Relaxed crystal structures

PdAg (P63/mmc), relaxed in r2SCAN:
{"group": "P6_3/mmc", "cell": {"a": 2.821, "c": 9.27}, "sites": [["Pd", "2a", 0, 0, 0], ["Ag", "2c", "1/3", "2/3", 0.25]]}

PdHg (P63/mmc), relaxed in r2SCAN:
{"group": "P6_3/mmc", "cell": {"a": 3.14, "c": 8.541}, "sites": [["Pd", "2a", 0, 0, 0], ["Hg", "2c", "1/3", "2/3", 0.25]]}

PdHg (P63/mmc), relaxed in r2SCAN:
{"group": "P6_3/mmc", "cell": {"a": 3.17, "c": 8.419}, "sites": [["Hg", "2a", 0, 0, 0], ["Pd", "2c", "1/3", "2/3", 0.25]]}

PdTl (P63/mmc), relaxed in r2SCAN:
{"group": "P6_3/mmc", "cell": {"a": 3.273, "c": 8.552}, "sites": [["Tl", "2a", 0, 0, 0], ["Pd", "2c", "1/3", "2/3", 0.25]]}

CrPd (Cmcm), relaxed in r2SCAN:
{"group": "Cmcm", "cell": {"a": 2.925, "b": 4.649, "c": 8.722}, "sites": [["Cr", "4c", 0, 0.3625, 0.25], ["Pd", "4a", 0, 0, 0]]}

PdCd (P63/mmc), relaxed in r2SCAN:
{"group": "P6_3/mmc", "cell": {"a": 3.037, "c": 8.673}, "sites": [["Cd", "2a", 0, 0, 0], ["Pd", "2c", "1/3", "2/3", 0.25]]}
